Relaxed surfaces of CaSc4O6 (C2/m)

Miller indices refer to the conventional cell with roughly a = 5.5 Å, b = 9.5 Å, c = 5.4 Å, beta = 109.4°. A slab's termination, or an adsorbate's site, needn't be the most stable one. Unless it was free, the lattice is the bulk crystal's, which may come from another functional.

A (10-1) slab (5 Ca, 30 O and 20 Sc atoms), relaxed in r2SCAN:
55
Lattice="6.24 0 0 0 9.6198 0 0 0 23.9007" pbc="T T F"
Ca 4.658 4.81 7.199
O 0.009 0 7.44
O 3.076 0 7.482
Sc 1.519 1.625 7.622
O 3.178 2.931 7.608
O 6.152 2.94 7.607
O 3.178 6.689 7.608
O 6.152 6.68 7.607
Sc 1.519 7.995 7.622
Sc 4.694 1.499 7.693
Sc 4.694 8.121 7.693
O 4.665 4.81 9.533
O 1.565 1.766 9.712
Sc 3.1 3.303 9.722
Sc 6.206 3.257 9.738
O 1.522 4.81 9.716
Sc 3.1 6.317 9.722
Sc 6.206 6.363 9.738
O 1.565 7.854 9.712
Ca 3.065 0 9.769
O 4.616 1.753 9.767
O 4.616 7.866 9.767
O 6.192 0 11.904
O 3.093 0 11.996
Sc 1.522 1.535 11.95
Sc 4.642 1.585 11.95
O 3.053 3.055 11.95
O 6.231 3.055 11.95
Ca 1.522 4.81 11.95
O 3.053 6.565 11.95
O 6.231 6.565 11.95
Sc 4.642 8.035 11.95
Sc 1.522 8.085 11.95
Ca 6.22 0 14.132
O 4.668 1.753 14.134
O 4.668 7.866 14.134
O 1.48 1.766 14.189
Sc 3.079 3.257 14.163
Sc 6.184 3.303 14.179
O 1.522 4.81 14.184
Sc 6.184 6.317 14.179
Sc 3.079 6.363 14.163
O 1.48 7.854 14.189
O 4.62 4.81 14.367
Sc 4.59 1.499 16.208
Sc 4.59 8.121 16.208
Sc 1.525 1.625 16.278
O 3.133 2.94 16.293
O 6.107 2.931 16.292
O 3.133 6.68 16.293
O 6.107 6.689 16.292
Sc 1.525 7.995 16.278
O 6.208 0 16.418
O 3.035 0 16.46
Ca 4.626 4.81 16.702

A (11-1) slab (3 Ca, 18 O and 12 Sc atoms), relaxed in r2SCAN with the first 11 atoms held:
33
Lattice="5.5217 0 0 1.7771 5.9816 0 0 0 26.3311" pbc="T T F"
Ca 4.635 3.492 11.525
O 5.752 1.578 12.261
O 6.611 4.487 12.272
Sc 1.975 2.642 12.897
Sc 2.809 5.649 12.87
O 2.864 0.736 13.514
O 3.743 3.758 13.553
Sc 4.632 1.853 14.17
Sc 5.575 4.827 14.196
O 5.517 0.007 14.794
O 6.376 2.917 14.806
Ca 2.27 5.863 7.108
O 2.969 4.082 8.382
O 1.993 0.971 8.452
Sc 3.664 2.152 8.753
Sc 4.729 5.152 8.886
O 4.747 0.243 9.338
O 5.522 3.221 9.485
Sc 1.815 4.35 10.128
Sc 0.93 1.322 10.163
O 2.662 2.496 10.771
O 3.515 5.414 10.826
Ca 1.941 0.998 15.512
O 3.951 2.001 16.259
O 4.867 5.077 16.264
Sc 5.708 3.191 16.93
Sc 4.825 0.136 17.01
O 1.071 1.271 17.579
O 1.957 4.258 17.609
Sc 2.961 2.374 18.061
Sc 3.837 5.303 18.086
O 3.582 0.531 18.592
O 4.502 3.504 18.583

A (131) slab (5 Ca, 30 O and 20 Sc atoms), relaxed in r2SCAN:
55
Lattice="7.057 0 0 2.7336 8.4043 0 0 0 24.2662" pbc="T T F"
Ca 2.891 1.391 7.05
O 5.138 0.633 7.391
Sc 1.588 4.301 7.631
O 6.658 4.802 7.627
O 7.713 2.055 7.745
Sc 5.694 2.781 7.739
O 9.016 6.368 7.731
O 4.992 7.784 7.749
Sc 2.771 8.325 7.713
O 3.609 3.361 7.789
Sc 6.985 6.997 7.766
O 1.541 4.144 9.704
O 5.654 2.767 9.845
Sc 4.984 7.745 9.836
O 2.928 8.335 9.785
Sc 0.712 2.094 9.916
Sc 3.551 3.412 9.882
Ca 6.353 4.888 9.922
Sc 2.109 6.29 9.936
O 7.04 7.02 9.863
O 2.715 1.441 10.016
O 4.139 5.607 10.059
O 3.634 3.439 12.041
O 4.944 7.687 11.989
Ca 0 0 12.133
O 0.701 2.129 12.128
Sc 5.68 2.772 12.085
O 9.09 6.275 12.139
Sc 7.009 7.007 12.101
Sc 2.782 1.398 12.165
O 6.157 4.965 12.225
Sc 4.11 5.633 12.181
O 4.847 0.718 12.278
O 5.652 2.798 14.208
O 7.076 6.963 14.25
Sc 7.682 2.115 14.33
Ca 3.437 3.516 14.345
Sc 4.806 0.659 14.43
O 2.75 1.385 14.403
Sc 6.24 4.993 14.384
O 4.137 5.638 14.421
Sc 9.079 6.311 14.35
O 6.862 0.069 14.481
O 8.249 4.261 14.562
O 4.799 0.621 16.517
Sc 2.806 1.408 16.5
O 0.775 2.036 16.536
O 6.182 5.044 16.477
Sc 4.096 5.623 16.527
O 2.077 6.349 16.521
Sc 7.019 0.08 16.553
O 3.133 3.602 16.639
Sc 8.203 4.104 16.635
O 4.653 7.772 16.876
Ca 6.9 7.014 17.216

A (010) slab (6 Ca, 36 O and 24 Sc atoms), relaxed in r2SCAN:
66
Lattice="6.24 0 0 -0.0502 8.8375 0 0 0 29.4496" pbc="T T F"
Ca 6.231 -0.001 7.232
O 0.011 2.11 7.755
O 6.176 6.727 7.758
Sc 4.712 2.421 8.918
Sc 1.478 6.425 8.921
Sc 1.503 2.288 9.031
Sc 4.685 6.547 9.033
O 1.482 0.066 9.315
O 4.706 8.766 9.315
O 1.523 4.386 9.428
O 4.667 4.454 9.429
O 3.179 2.229 10.469
O 3.01 6.608 10.478
O 6.146 2.23 10.553
O 0.045 6.607 10.561
Sc 3.069 8.836 10.575
Sc -0.05 8.835 10.741
Sc -0.023 4.421 10.849
Sc 3.094 4.42 10.794
O 1.58 0.019 12.275
Ca 4.634 2.194 12.307
O 1.535 4.409 12.349
O 4.659 4.434 12.349
Ca 1.557 6.643 12.323
O 4.604 8.813 12.275
Sc 6.187 8.834 13.838
Sc 3.098 4.422 13.878
Sc 3.066 8.836 13.901
Sc -0.021 4.421 13.954
O 3.14 2.201 14.075
O 6.179 2.209 14.069
O 0.013 6.625 14.107
O 3.047 6.639 14.113
O 1.509 0.004 15.343
O 4.665 8.827 15.337
O 1.584 4.419 15.381
O 4.623 4.427 15.375
Sc 1.543 2.207 15.496
Sc 4.646 6.63 15.549
Sc 4.664 2.206 15.571
Sc 1.526 6.631 15.612
O -0.013 2.219 17.101
O 3.104 2.194 17.101
Ca 3.129 4.434 17.142
Ca 6.155 8.822 17.127
O 6.182 6.609 17.174
O 3.108 6.653 17.174
Sc 1.546 2.207 18.6
Sc 4.669 2.209 18.655
Sc 1.522 6.631 18.709
O 1.478 0.021 18.889
O 1.617 4.398 18.897
Sc 4.643 6.629 18.874
O 4.752 0.02 18.971
O 4.584 4.399 18.98
O 0 2.242 20.022
O 3.095 2.174 20.021
O 0.04 6.562 20.134
O 3.006 6.7 20.134
Sc 3.077 0.082 20.417
Sc 0.02 4.34 20.419
Sc 0.044 0.203 20.528
Sc 3.051 4.207 20.531
O 1.511 4.518 21.695
O 1.536 8.739 21.692
Ca 1.531 6.629 22.217
